Relaxed structures from a DFT study of these cases:
- an O vacancy with added 2 H near the interface of amorphous Al2O3 on amorphous InGaZnO4
- an O vacancy near the interface of amorphous Al2O3 on amorphous InGaZnO4

They can include metastable forms and reference structures, such as a clean host or a free molecule. Learned potentials proposed many of the starting structures, and made any amorphous part.

A periodic cell (Al52Ga20H2In20O157Zn20), relaxed in r2SCAN:
271
Lattice="11 0 0 0 11 0 0 0 25.6374" pbc="T T T"
Ga 8.368 3.606 0.15
O 7.559 9.354 0.123
O 0.285 9.902 0.148
H 8.622 6.055 0.367
In 2.588 3.953 0.458
Zn 3.517 0.558 0.707
H 5.623 7.678 0.728
Zn 6.741 10.915 0.805
O 8.974 5.354 0.942
In 9.411 9.065 1
O 3.93 5.484 1.067
In 3.617 7.613 1.062
O 1.462 7.758 1.095
O 5.744 3.051 1.17
Ga 5.665 4.936 1.162
In 0.106 6.164 1.272
O 3.019 2.228 1.645
Zn 0.07 2.84 1.616
O 9.153 2.791 1.568
O 3.333 9.82 1.593
O 0.348 0.906 1.663
Zn 1.444 9.717 1.811
O 1.007 4.429 2.151
O 5.703 0.198 2.398
O 8.723 10.546 2.377
O 9.643 7.482 2.485
Ga 5.808 2.02 2.641
O 6.409 5.506 2.764
Ga 10.297 0.259 3.034
Zn 8.421 5.903 3.113
O 4.332 7.67 3.059
O 0.354 9.702 3.445
Ga 2.822 2.037 3.466
Zn 8.895 2.879 3.497
In 4.214 9.862 3.543
O 1.035 6.683 3.569
O 7.262 1.973 3.712
O 4.599 2.657 3.903
Ga 10.728 7.955 3.949
Ga 1.329 4.849 3.98
O 2.826 0.347 4.117
Zn 5.038 4.696 4.072
O 9.41 4.575 4.187
Zn 2.863 7.094 4.229
In 7.362 10.865 4.161
O 10.112 1.446 4.405
O 1.595 3 4.388
In 6 7.329 4.402
O 3.211 5.175 4.528
O 5.969 9.378 4.535
O 7.913 6.81 4.987
Zn 1.531 10.175 5.034
O 2.903 8.804 5.093
O 6.229 4.154 5.521
O 8.773 10.035 5.457
Ga 5.609 2.407 5.596
Zn 0.097 3.004 5.705
O 10.658 8.106 5.739
O 6.499 0.873 5.898
O 0.857 4.972 5.879
In 8.375 4.839 6.012
O 4.982 6.794 6.168
In 9.725 0.608 6.412
In 2.755 4.127 6.45
O 4.026 2.355 6.61
In 8.664 8.209 6.592
O 0.81 10.794 6.738
O 9.472 2.777 6.786
Zn 0.289 6.566 6.791
In 3.814 8.311 6.951
Zn 2.621 0.961 7.142
O 1.385 2.61 7.236
O 4.084 10.419 7.313
Zn 5.665 5.442 7.437
O 9.412 6.287 7.39
O 1.716 7.726 7.642
In 6.318 10.824 7.658
O 7.376 4.484 7.843
O 7.028 8.824 7.792
Ga 0.789 9.347 7.932
O 8.423 0.466 8.089
O 4.007 4.533 8.073
In 8.051 2.582 8.485
O 6.034 1.886 8.602
Ga 4.371 2.731 8.585
O 10.093 9.063 8.652
In 0.273 3.125 8.934
Zn 8.518 5.556 9.038
O 3.269 1.213 9.134
O 4.165 8.354 9.067
Ga 3.837 10.253 9.222
O 5.931 6.158 9.319
O 1.921 9.808 9.386
O 10.896 1.184 9.621
O 9.414 3.82 9.621
Zn 2.261 7.64 9.614
In 6.3 8.194 9.669
O 5.649 10.426 9.83
In 9.319 10.906 9.938
O 1.786 3.936 10.052
Zn 1.598 0.55 10.162
Ga 10.003 7.917 10.178
O 8.336 7.082 10.262
O 4.587 3.419 10.417
Ga 4.711 5.293 10.362
O 0.519 6.952 10.424
Zn 6.085 1.301 10.54
O 8.035 1.504 10.567
O 3.221 6.419 10.792
Ga 2.936 3.002 11.237
O 9.792 9.396 11.336
In 1.297 5.375 11.624
O 2.191 1.414 11.743
In 9.175 2.835 11.68
O 3.394 9.361 11.841
O 5.461 5.937 12.048
Zn 7.55 6.268 11.964
Ga 4.247 7.522 11.989
O 5.91 8.502 11.981
O 5.222 1.238 12.249
O 10.947 3.728 12.151
O 8.141 4.521 12.419
Zn 5.031 10.339 12.353
O 2.873 4.229 12.578
O 10.135 1.141 12.816
Ga 0.959 1.3 13.083
Ga 9.815 8.928 13.121
O 8.327 7.729 13.245
Ga 2.297 9.119 13.32
Zn 4.391 4.908 13.439
O 0.57 8.259 13.445
O 3.272 7.352 13.521
Ga 5.946 2.039 13.693
O 0.658 5.573 13.71
O 7.798 2.19 13.822
Ga 6.715 8.44 13.765
Al 0 3.984 13.896
O 1.523 10.758 13.911
O 5.889 3.841 14.052
Al 7.772 4.056 14.077
O 6.285 10.196 14.065
O 0.995 2.611 14.355
O 9.51 9.915 14.627
Al 0.685 6.975 14.68
In 9.318 1.042 14.799
O 9.492 3.867 14.857
O 7.488 5.569 15.065
O 3.136 9.247 15.11
O 5.759 7.611 15.232
Al 3.677 7.52 15.323
O 5.331 1.444 15.38
O 4.151 5.703 15.357
O 10.248 7.226 15.649
Al 1.956 10.447 15.63
Al 6.208 10.929 15.66
O 3.082 3.401 15.842
Al 5.848 5.681 15.835
O 2.01 6.784 15.786
Al 8.684 6.475 16.048
Al 1.409 2.533 16.106
Al 2.509 5.059 16.108
Al 9.854 8.964 16.105
O 7.843 0.291 16.239
O 2.251 1.001 16.302
Al 4.615 2.762 16.398
O 0.722 4.263 16.413
O 8.208 8.217 16.38
O 0.505 9.661 16.372
O 10.545 1.87 16.456
Al 9.857 3.576 16.683
O 5.754 4.096 16.793
O 5.566 9.763 16.805
Al 6.525 8.207 16.926
O 8.083 2.806 17.232
O 8.94 5.14 17.222
O 4.003 7.687 17.296
O 6.644 6.379 17.392
Al 7.292 4.319 17.628
O 2.755 10.181 17.726
Al 7.92 1.155 17.769
Al 4.218 9.332 17.837
O 4.307 1.929 17.913
O 2.632 5.215 17.877
Al 2.656 1.05 18.135
O 1.553 2.523 18.112
Al 1.018 9.574 18.074
Al 2.778 6.884 18.321
O 10.3 3.475 18.532
Al 1.157 4.312 18.472
O 10.19 9.065 18.5
O 1.406 7.942 18.564
O 6.502 0.557 18.663
Al 10.902 1.78 18.687
O 6.755 8.497 18.719
O 9.334 0.802 18.759
O 0.854 0.164 18.868
O 0.131 5.733 18.866
Al 7.229 6.785 19.139
Al 9.479 5.023 19.213
Al 10.714 7.417 19.241
O 8.96 6.819 19.346
Al 5.114 1.519 19.448
O 7.468 4.728 19.35
O 4.582 9.368 19.635
Al 9.512 10.274 19.62
Al 6.411 9.981 19.768
O 3.376 0.886 19.884
O 3.513 6.741 19.931
O 1.911 4.242 20.287
O 5.936 2.845 20.445
O 5.995 6.407 20.382
O 0.445 1.88 20.491
O 8.023 10.159 20.484
Al 0.967 0.163 20.736
Al 4.876 7.779 20.702
Al 6.183 4.655 20.788
O 5.623 0.364 20.9
O 9.774 4.678 20.944
O 2.094 9.735 20.857
Al 3.76 10.473 20.93
Al 2.97 5.465 21.021
O 0.134 7.462 20.963
O 10.447 10.308 21.077
Al 1.318 3.026 21.425
O 6.223 8.789 21.469
Al 6.614 1.705 21.71
O 4.412 4.632 21.738
Al 1.677 8.133 21.744
Al 0.087 5.765 21.771
O 3.66 8.186 21.99
O 1.857 6.276 22.122
Al 7.636 9.596 22.102
O 8.243 2.347 22.204
Al 8.89 4.167 22.398
O 7.173 4.838 22.353
O 2.693 2.422 22.457
O 0.999 0.392 22.554
O 0.507 4.007 22.614
O 3.862 10.921 22.729
Al 4.149 3.299 22.885
Al 10.619 10.178 22.862
O 7.16 0.143 23.016
O 9.839 5.966 23.037
O 9.055 9.018 22.985
O 5.551 2.184 23.095
O 0.757 8.779 23.249
Al 2.462 0.834 23.292
Al 5.396 0.001 23.647
Al 4.191 8.089 23.621
Al 8.487 1.39 23.72
Al 6.657 5.722 23.795
Al 9.374 7.445 23.769
O 5.305 6.782 23.989
O 9.946 0.457 24.119
O 9.335 3.662 24.146
O 5.432 9.288 24.136
Al 0.112 3.961 24.3
O 7.744 7.024 24.389
O 4.115 3.442 24.647
O 2.881 8.146 24.74
O 2.158 0.557 24.958
Al 5.708 2.532 25.033
Al 6.481 8.155 25.012
Al 1.078 8.394 24.997
O 7.499 1.988 25.077
O 6.689 4.58 25.175
O 1.02 5.155 25.219
O 5.216 0.76 25.261
O 0.559 2.563 25.277
O 10.326 7.615 25.252
Al 0.414 0.736 25.433

A periodic cell (Al52Ga20H2In20O157Zn20), relaxed in r2SCAN:
271
Lattice="11 0 0 0 11 0 0 0 25.6374" pbc="T T T"
O 7.595 9.466 0.16
O 0.291 9.92 0.157
Ga 8.417 3.72 0.293
In 2.463 3.796 0.389
Zn 3.576 0.554 0.692
H 5.647 7.56 0.706
Zn 7.109 0.241 0.79
In 3.575 7.735 1.034
In 9.428 9.055 1.018
O 9.045 5.287 1.105
O 1.416 7.747 1.094
O 5.743 3.042 1.164
Ga 5.764 4.906 1.161
O 3.89 5.406 1.222
In 0.009 6.139 1.2
O 9.1 2.604 1.592
O 3.322 9.84 1.595
O 0.401 0.931 1.686
O 3.064 2.204 1.655
Zn 10.991 2.861 1.683
Zn 1.426 9.73 1.817
O 1.026 4.42 2.115
H 3.685 5.415 2.18
O 5.795 0.191 2.32
O 8.747 10.615 2.342
O 9.638 7.535 2.507
Ga 5.783 1.996 2.635
O 6.389 5.479 2.791
Ga 10.327 0.28 3.039
Zn 8.508 5.812 3.003
O 4.312 7.633 2.991
Ga 2.818 2.018 3.466
Zn 8.867 2.852 3.525
O 0.363 9.716 3.459
In 4.255 9.86 3.521
O 1.032 6.682 3.584
O 7.213 1.989 3.763
O 4.595 2.63 3.913
Ga 1.3 4.846 3.951
Ga 10.73 7.96 3.953
O 2.851 0.326 4.109
Zn 5.086 4.641 4.147
In 7.378 10.847 4.128
O 9.463 4.518 4.221
Zn 2.859 7.093 4.228
In 6.033 7.275 4.347
O 10.114 1.44 4.426
O 1.593 2.995 4.375
O 3.227 5.158 4.381
O 6.013 9.32 4.444
O 7.945 6.77 4.965
Zn 1.566 10.152 5.037
O 2.956 8.796 5.076
O 8.787 10.019 5.433
Ga 5.639 2.339 5.583
O 6.259 4.092 5.564
Zn 0.084 3.003 5.688
O 10.678 8.108 5.747
O 6.479 0.78 5.88
O 0.901 4.971 5.865
In 8.39 4.846 6.011
O 4.989 6.747 6.117
In 9.738 0.577 6.423
In 2.77 4.074 6.389
O 4.04 2.309 6.587
In 8.67 8.187 6.569
O 0.826 10.773 6.731
O 9.503 2.741 6.823
Zn 0.317 6.558 6.78
In 3.85 8.278 6.943
Zn 2.628 0.937 7.138
O 1.393 2.588 7.208
O 4.089 10.388 7.308
Zn 5.672 5.416 7.438
O 9.444 6.277 7.388
O 1.743 7.716 7.629
In 6.329 10.795 7.67
O 7.404 4.489 7.849
O 7.029 8.786 7.777
Ga 0.803 9.329 7.925
O 4.002 4.505 8.014
O 8.422 0.444 8.088
In 8.057 2.574 8.487
O 6.041 1.877 8.586
Ga 4.374 2.72 8.562
O 10.105 9.056 8.643
In 0.277 3.101 8.903
Zn 8.557 5.544 9.04
O 3.278 1.197 9.126
O 4.179 8.334 9.063
Ga 3.843 10.232 9.213
O 5.916 6.136 9.316
O 1.931 9.788 9.384
O 10.913 1.157 9.589
O 9.431 3.805 9.624
Zn 2.27 7.621 9.603
In 6.308 8.168 9.667
O 5.661 10.412 9.817
In 9.328 10.902 9.936
O 1.777 3.921 10.039
Zn 1.608 0.531 10.162
Ga 10.008 7.911 10.165
O 8.339 7.073 10.254
O 4.582 3.416 10.393
Ga 4.719 5.286 10.392
O 0.519 6.939 10.409
Zn 6.087 1.29 10.53
O 8.04 1.5 10.559
O 3.221 6.415 10.797
Ga 2.933 2.991 11.219
O 9.79 9.389 11.324
In 1.293 5.361 11.615
O 2.188 1.408 11.739
In 9.174 2.834 11.683
O 3.39 9.367 11.846
Zn 7.552 6.271 11.97
Ga 4.24 7.526 11.994
O 5.904 8.502 11.979
O 5.46 5.94 12.06
O 5.226 1.238 12.24
O 10.943 3.728 12.156
O 8.135 4.521 12.412
Zn 5.025 10.341 12.364
O 2.881 4.223 12.558
O 10.135 1.14 12.809
Ga 0.958 1.301 13.086
Ga 9.809 8.928 13.109
O 8.319 7.735 13.237
Ga 2.291 9.127 13.326
O 0.564 8.262 13.438
Zn 4.378 4.907 13.453
O 3.266 7.356 13.525
Ga 5.941 2.04 13.692
O 0.665 5.574 13.703
O 7.795 2.192 13.814
Ga 6.707 8.442 13.766
Al 10.998 3.989 13.903
O 1.515 10.762 13.923
O 5.884 3.841 14.045
Al 7.764 4.061 14.073
O 6.276 10.2 14.067
O 0.995 2.614 14.354
O 9.499 9.921 14.607
Al 0.679 6.976 14.673
In 9.313 1.048 14.796
O 9.484 3.874 14.853
O 7.477 5.576 15.06
O 3.123 9.25 15.114
O 5.751 7.617 15.232
Al 3.668 7.524 15.329
O 5.325 1.449 15.381
O 4.143 5.708 15.36
O 10.233 7.228 15.63
Al 1.947 10.449 15.648
Al 6.202 10.935 15.665
O 3.075 3.408 15.847
Al 5.84 5.69 15.839
O 1.999 6.788 15.786
Al 8.672 6.479 16.049
Al 1.399 2.538 16.109
Al 2.495 5.063 16.113
Al 9.842 8.968 16.077
O 7.841 0.294 16.237
O 2.242 1.009 16.308
O 10.535 1.877 16.446
Al 4.605 2.763 16.407
O 0.709 4.271 16.402
O 8.202 8.226 16.377
O 0.481 9.667 16.38
Al 9.847 3.58 16.681
O 5.747 4.1 16.792
O 5.553 9.767 16.804
Al 6.519 8.217 16.93
O 8.078 2.808 17.228
O 8.929 5.144 17.22
O 3.986 7.692 17.294
O 6.637 6.39 17.389
Al 7.283 4.316 17.631
O 2.737 10.182 17.719
Al 7.916 1.157 17.773
Al 4.204 9.337 17.84
O 4.298 1.932 17.923
O 2.613 5.224 17.882
Al 2.641 1.057 18.145
O 1.539 2.536 18.112
Al 0.994 9.582 18.086
Al 2.757 6.895 18.32
O 10.289 3.486 18.536
Al 1.141 4.322 18.484
O 10.185 9.082 18.543
O 1.387 7.952 18.576
O 6.497 0.559 18.657
Al 10.895 1.791 18.704
O 6.746 8.506 18.721
O 9.33 0.814 18.767
O 0.854 0.18 18.871
O 0.115 5.747 18.869
Al 7.211 6.79 19.143
Al 9.463 5.039 19.207
O 7.456 4.734 19.349
O 8.943 6.829 19.342
Al 10.695 7.43 19.261
Al 5.115 1.532 19.462
O 4.567 9.37 19.633
Al 9.5 10.294 19.646
Al 6.399 9.99 19.773
O 3.344 0.904 19.896
O 3.487 6.759 19.93
O 1.885 4.252 20.292
O 5.974 6.408 20.377
O 0.443 1.891 20.499
O 5.948 2.833 20.467
O 8.007 10.174 20.5
Al 0.979 0.175 20.742
Al 4.859 7.784 20.708
Al 6.158 4.648 20.794
O 5.584 0.37 20.881
O 9.749 4.715 20.945
O 2.097 9.741 20.865
Al 3.769 10.494 20.933
Al 2.946 5.48 21.012
O 0.101 7.466 20.992
O 10.448 10.341 21.095
Al 1.324 3.027 21.435
O 6.204 8.795 21.475
O 4.386 4.641 21.695
Al 6.592 1.675 21.786
Al 0.059 5.77 21.791
Al 1.668 8.146 21.753
O 3.644 8.169 22.007
O 1.83 6.273 22.132
Al 7.612 9.62 22.121
O 8.244 2.357 22.217
Al 8.856 4.188 22.381
O 7.16 4.859 22.355
O 2.702 2.46 22.49
O 1.019 0.417 22.56
O 0.46 3.989 22.609
O 3.88 10.925 22.743
Al 4.146 3.377 22.913
Al 10.615 10.21 22.876
O 7.041 0.13 23.002
O 9.052 9.044 22.997
O 5.598 2.37 23.123
O 9.8 5.912 23.103
Al 2.487 0.852 23.298
O 0.763 8.813 23.252
Al 4.165 7.926 23.627
Al 5.377 10.85 23.708
Al 8.651 1.66 23.82
Al 6.6 5.73 23.794
Al 9.3 7.438 23.774
O 5.086 6.506 23.953
O 9.986 0.527 24.152
O 9.305 3.525 24.17
O 5.378 9.147 24.192
Al 0.076 3.984 24.29
O 7.612 7.12 24.278
O 4.089 3.493 24.692
O 2.847 8.117 24.738
O 2.172 0.608 24.971
Al 5.702 2.516 25.007
Al 1.038 8.393 24.991
Al 6.552 8.254 25.136
O 5.188 0.766 25.21
O 7.505 1.932 25.172
O 6.73 4.593 25.194
O 1.016 5.171 25.175
O 10.294 7.64 25.223
O 0.573 2.612 25.314
Al 0.437 0.757 25.456

A periodic cell (Al52Ga20H2In20O157Zn20, charge +2), relaxed in r2SCAN:
271
Lattice="11 0 0 0 11 0 0 0 25.6374" pbc="T T T"
O 7.545 9.42 0.223
O 0.26 9.921 0.227
Ga 8.409 3.673 0.276
In 2.455 3.782 0.394
Zn 6.839 0.155 0.632
Zn 3.586 0.521 0.691
H 5.604 7.62 0.756
In 3.601 7.727 1.037
O 9.041 5.252 1.093
In 0.002 6.13 1.143
O 1.439 7.718 1.098
In 9.387 9.057 1.077
O 5.787 3.065 1.196
Ga 5.776 4.924 1.189
O 3.898 5.401 1.263
O 3.083 2.199 1.634
O 9.069 2.585 1.617
O 3.321 9.808 1.614
O 0.414 0.942 1.734
Zn 10.959 2.857 1.693
Zn 1.438 9.689 1.827
O 0.987 4.422 2.132
O 5.627 0.22 2.178
H 3.686 5.399 2.218
O 9.701 7.479 2.52
Ga 5.819 1.96 2.624
O 8.851 10.476 2.585
O 6.412 5.51 2.819
Zn 8.539 5.762 2.965
O 4.397 7.649 3.019
Ga 10.422 0.266 3.13
Ga 2.888 1.985 3.438
Zn 8.852 2.779 3.543
O 0.457 9.682 3.512
In 4.368 9.875 3.483
O 1.139 6.672 3.634
O 7.195 1.882 3.816
O 4.648 2.623 3.907
Ga 1.336 4.822 3.947
Ga 10.808 7.917 3.95
O 2.95 0.309 4.125
O 9.366 4.475 4.241
Zn 5.122 4.636 4.164
Zn 2.951 7.086 4.261
In 6.116 7.336 4.331
O 1.664 2.957 4.35
O 3.267 5.132 4.381
O 6.17 9.39 4.381
In 7.636 10.856 4.391
O 10.092 1.434 4.483
O 7.992 6.837 5.005
Zn 1.685 10.102 5.023
O 3.104 8.786 5.11
Ga 5.731 2.287 5.558
Zn 0.103 2.769 5.631
O 6.301 4.066 5.555
O 10.737 8.021 5.74
O 0.879 4.844 5.835
O 8.948 10.089 5.805
In 8.355 4.926 5.992
O 6.653 0.817 6.052
O 5.084 6.709 6.077
In 2.775 3.935 6.294
O 4.114 2.224 6.54
Zn 0.368 6.455 6.731
In 8.791 8.176 6.708
O 0.996 10.646 6.751
In 9.944 0.422 7.045
In 3.98 8.222 6.965
Zn 2.753 0.82 7.098
O 1.465 2.455 7.144
O 9.696 2.56 7.081
Zn 5.671 5.338 7.431
O 9.491 6.199 7.385
O 4.207 10.311 7.362
O 1.866 7.559 7.579
O 7.451 4.447 7.825
O 7.021 8.714 7.789
In 6.398 10.763 7.8
O 3.977 4.444 7.917
Ga 0.92 9.149 7.866
O 8.383 0.357 8.478
Ga 4.35 2.679 8.513
O 10.189 8.875 8.452
O 6.022 1.875 8.621
In 8.034 2.553 8.558
In 0.243 3.05 8.766
Zn 8.584 5.516 9.047
O 3.3 1.127 9.081
O 4.229 8.246 9.086
O 10.888 0.98 9.235
O 5.916 6.046 9.306
Ga 3.872 10.138 9.273
O 1.967 9.681 9.355
Zn 2.277 7.5 9.578
O 9.47 3.819 9.654
In 6.333 8.091 9.677
O 5.663 10.382 9.903
Zn 1.59 0.493 9.97
O 1.658 3.897 9.999
Ga 10.007 7.937 10.08
O 8.334 7.077 10.213
O 4.498 3.385 10.353
Ga 4.711 5.243 10.412
O 0.484 6.912 10.367
In 9.34 0.214 10.457
Zn 5.978 1.375 10.552
O 7.903 1.76 10.669
O 3.196 6.344 10.802
Ga 2.841 2.988 11.168
O 9.753 9.359 11.274
O 2.087 1.379 11.573
In 1.196 5.323 11.617
In 9.142 3.049 11.721
O 3.427 9.338 11.776
Zn 7.519 6.378 11.994
Ga 4.231 7.485 11.982
O 5.932 8.427 11.979
O 5.423 5.896 12.064
O 5.168 1.22 12.262
O 10.977 3.644 12.303
Zn 5.065 10.307 12.305
O 10.071 1.006 12.391
O 8.121 4.663 12.47
O 2.806 4.163 12.56
Ga 0.856 1.257 12.905
Ga 9.812 8.951 13.087
O 8.319 7.788 13.255
Ga 2.297 9.129 13.256
Zn 4.33 4.838 13.45
O 0.548 8.289 13.39
O 3.234 7.374 13.495
O 0.555 5.62 13.636
Ga 5.96 2.01 13.677
O 7.831 2.201 13.741
Ga 6.698 8.458 13.803
O 1.497 10.764 13.798
O 5.878 3.812 14.02
Al 0.033 4.002 14.102
Al 7.721 4.101 14.092
O 6.274 10.217 14.056
O 0.696 2.333 14.359
Al 0.64 7.007 14.628
O 9.519 10.018 14.557
In 9.331 1.13 14.801
O 9.393 3.834 14.88
O 7.436 5.617 15.067
O 3.085 9.272 15.071
O 5.715 7.638 15.236
O 4.107 5.715 15.321
Al 3.618 7.542 15.307
O 5.336 1.468 15.373
Al 1.895 10.479 15.539
O 10.201 7.289 15.596
O 1.959 6.795 15.735
Al 6.196 10.95 15.665
O 3.039 3.393 15.752
Al 5.796 5.745 15.843
O 0.665 4.258 15.982
Al 2.438 5.056 16.042
Al 8.647 6.53 16.035
Al 9.816 9.031 16.044
Al 1.364 2.512 16.062
O 7.837 0.347 16.227
O 2.212 0.997 16.279
O 8.169 8.289 16.335
O 0.463 9.711 16.339
Al 4.584 2.791 16.368
O 10.488 1.899 16.553
Al 9.767 3.602 16.695
O 5.71 4.146 16.776
O 5.532 9.786 16.8
Al 6.504 8.251 16.938
O 8.922 5.198 17.211
O 8.041 2.867 17.265
O 3.941 7.7 17.273
O 6.625 6.425 17.393
Al 7.242 4.391 17.632
O 2.732 10.21 17.744
Al 7.886 1.2 17.776
O 2.494 5.221 17.817
Al 4.179 9.345 17.833
O 4.269 1.974 17.892
O 1.529 2.604 18.035
Al 0.989 9.622 18.047
Al 2.622 1.079 18.114
Al 2.71 6.891 18.295
O 10.323 3.563 18.504
O 1.362 7.981 18.543
O 10.176 9.131 18.52
O 6.463 0.596 18.65
Al 10.864 1.818 18.617
Al 1.171 4.317 18.666
O 6.728 8.539 18.724
O 0.839 0.228 18.83
O 9.292 0.863 18.781
O 0.147 5.771 18.965
Al 9.457 5.09 19.211
Al 7.208 6.832 19.155
O 8.947 6.877 19.316
Al 10.694 7.483 19.263
Al 5.085 1.584 19.439
O 7.446 4.798 19.351
O 4.552 9.402 19.636
Al 9.481 10.331 19.632
Al 6.377 10.033 19.772
O 3.33 0.957 19.877
O 3.472 6.754 19.899
O 1.953 4.232 20.34
O 0.45 1.947 20.439
O 5.916 2.899 20.446
O 5.969 6.46 20.395
O 7.99 10.189 20.487
Al 0.954 0.224 20.709
Al 4.837 7.822 20.699
Al 6.157 4.704 20.807
O 5.579 0.428 20.888
O 9.718 4.755 20.949
O 2.076 9.783 20.863
Al 3.738 10.544 20.904
O 0.07 7.537 21.003
Al 2.951 5.525 21.052
O 10.428 10.389 21.081
Al 1.314 3.015 21.47
O 6.17 8.851 21.499
Al 6.586 1.752 21.741
O 4.392 4.711 21.763
Al 0.022 5.82 21.779
Al 1.64 8.188 21.758
O 3.615 8.152 22.005
O 1.785 6.301 22.12
Al 7.614 9.644 22.112
O 8.235 2.393 22.202
Al 8.859 4.202 22.398
O 7.155 4.888 22.373
O 0.99 0.488 22.534
O 2.693 2.481 22.534
O 0.42 3.987 22.603
O 3.849 10.941 22.717
Al 4.138 3.399 22.926
Al 10.603 10.25 22.862
O 7.099 0.187 23.01
O 9.047 9.069 22.995
O 5.583 2.375 23.11
O 9.805 5.947 23.112
Al 2.46 0.857 23.306
O 0.757 8.868 23.272
Al 4.165 8.039 23.629
Al 5.377 10.938 23.626
Al 8.572 1.58 23.777
Al 6.62 5.767 23.813
Al 9.315 7.472 23.785
O 5.184 6.693 24.064
O 9.968 0.523 24.161
O 9.292 3.543 24.18
O 5.386 9.255 24.189
Al 0.064 3.961 24.288
O 7.653 7.129 24.315
O 4.102 3.54 24.706
O 2.848 8.171 24.749
O 2.149 0.575 24.98
Al 5.707 2.58 25.008
Al 1.037 8.428 25.007
Al 6.493 8.223 25.091
O 5.168 0.817 25.16
O 7.483 1.952 25.157
O 6.699 4.608 25.2
O 1.029 5.143 25.169
O 10.297 7.664 25.25
O 0.562 2.601 25.339
Al 0.419 0.749 25.489
